Relaxed surfaces of VTa3P4 (Pmm2)

Miller indices refer to the conventional cell with roughly a = 3.3 Å, b = 3.3 Å, c = 11.2 Å. A slab's termination, or an adsorbate's site, needn't be the most stable one. Unless it was free, the lattice is the bulk crystal's, which may come from another functional.

A (001) slab (4 P, 3 Ta and 1 V atoms), relaxed in r2SCAN with the first 4 atoms held:
8
Lattice="3.2728 0 0 0 3.3005 0 0 0 24.3478" pbc="T T F"
P 0 0 10.334
Ta 1.636 1.65 11.304
P 0 1.65 13.214
Ta 1.636 0 14.184
P 1.636 0 7.426
Ta 0 1.65 8.415
P 1.636 1.65 16.189
V 0 0 16.541

A (103) slab (20 P, 15 Ta and 5 V atoms), relaxed in r2SCAN with the first 12 atoms held:
40
Lattice="3.3005 0 0 0 14.9088 0 0 0 26.0931" pbc="T T F"
P 0 1.356 11.166
P 1.65 8.912 11.254
Ta 1.65 12.678 12.376
Ta 0 5.331 12.47
Ta 1.65 1.008 13.036
V 0 8.451 13.026
P 0 10.862 12.961
P 1.65 3.524 13.063
P 0 14.11 13.629
P 1.65 6.756 13.717
Ta 1.65 10.522 14.839
Ta 0 3.176 14.933
Ta 0 9.705 7.682
P 0 14.902 7.788
Ta 1.65 1.902 7.925
P 1.65 7.851 7.902
Ta 1.65 5.435 8.236
V 0 12.561 8.316
P 0 3.657 8.407
P 1.65 11.032 8.884
Ta 0 7.549 9.915
Ta 1.65 14.822 9.87
Ta 1.65 3.176 10.502
P 0 13.016 10.54
P 1.65 5.727 10.609
V 0 10.583 10.607
V 0 6.326 15.468
P 0 8.708 15.452
Ta 1.65 13.776 15.526
P 1.65 1.359 15.555
P 0 11.958 16.041
P 1.65 4.666 16.065
Ta 1.65 8.374 17.342
Ta 0 0.973 17.443
V 0 4.157 17.702
Ta 1.65 11.542 17.833
P 0 6.538 17.891
P 1.65 14.052 18.073
P 1.65 2.66 18.484
P 0 9.885 18.619

A (112) slab (20 P, 15 Ta and 5 V atoms), relaxed in r2SCAN with the first 8 atoms held:
40
Lattice="4.6481 0 0 -0.0393 12.144 0 0 0 23.9182" pbc="T T F"
P 3.496 11.567 11.744
P 0.039 2.532 11.774
P 3.515 5.638 11.803
P 0.02 8.728 11.826
Ta 1.211 0.329 12.119
Ta 2.363 3.428 12.145
V 2.344 9.486 12.139
Ta 1.191 6.533 12.174
P 3.395 1.167 7.38
P 0.104 4.306 7.354
P 3.417 7.43 7.38
P 0.069 10.501 7.557
Ta 1.121 2.093 7.911
Ta 2.388 5.217 7.917
Ta 1.137 8.321 7.958
V 2.334 11.238 8.048
P 1.18 0.312 9.61
P 2.327 3.423 9.601
P 1.202 6.516 9.639
P 2.307 9.587 9.708
Ta 3.502 1.23 9.948
Ta 0.017 4.322 9.953
Ta 3.519 7.418 9.981
V -0.002 10.369 10.007
P 2.403 1.64 13.883
P 1.196 4.735 13.914
P 2.419 7.864 13.872
P 1.179 10.687 13.858
V 0.076 8.622 14.293
Ta 3.513 11.592 14.341
Ta 0.069 2.525 14.367
Ta 3.531 5.64 14.388
V 2.423 7.685 16.112
P 3.545 9.774 16.241
Ta 1.24 10.699 16.229
P 0.04 0.742 16.345
Ta 2.334 1.644 16.262
P 3.559 3.836 16.346
Ta 1.259 4.751 16.293
P 0.134 6.996 16.255

A (013) slab (20 P, 15 Ta and 5 V atoms), relaxed in r2SCAN with the first 12 atoms held:
40
Lattice="3.2728 0 0 0 14.9638 0 0 0 26.073" pbc="T T F"
P 1.636 0.848 11.097
P 0 8.214 11.199
V 0 4.36 12.399
Ta 1.636 11.83 12.41
Ta 0 1.204 12.983
P 0 13.649 13.005
P 1.636 6.067 13.094
Ta 1.636 8.579 13.078
P 1.636 3.032 13.572
P 0 10.398 13.674
V 0 6.544 14.874
Ta 1.636 14.014 14.884
Ta 1.636 7.421 7.574
P 0 9.282 7.839
P 1.636 1.927 7.926
V 0 0.19 8.112
Ta 0 11.714 8.188
Ta 1.636 4.323 8.254
P 1.636 13.496 8.395
P 0 6.061 8.763
V 0 2.199 9.886
Ta 1.636 9.582 9.864
Ta 0 13.96 10.479
P 1.636 3.884 10.632
Ta 1.636 6.405 10.63
P 0 11.4 10.555
P 0 0.874 15.521
Ta 0 3.366 15.477
P 1.636 8.236 15.568
Ta 1.636 10.742 15.552
P 1.636 5.203 15.975
P 0 12.573 16.089
Ta 1.636 1.273 17.417
V 0 8.731 17.359
Ta 0 5.609 17.778
Ta 1.636 12.981 17.887
P 0 3.115 18.021
P 1.636 10.437 18.049
P 1.636 7.286 18.525
P 0 14.658 18.646
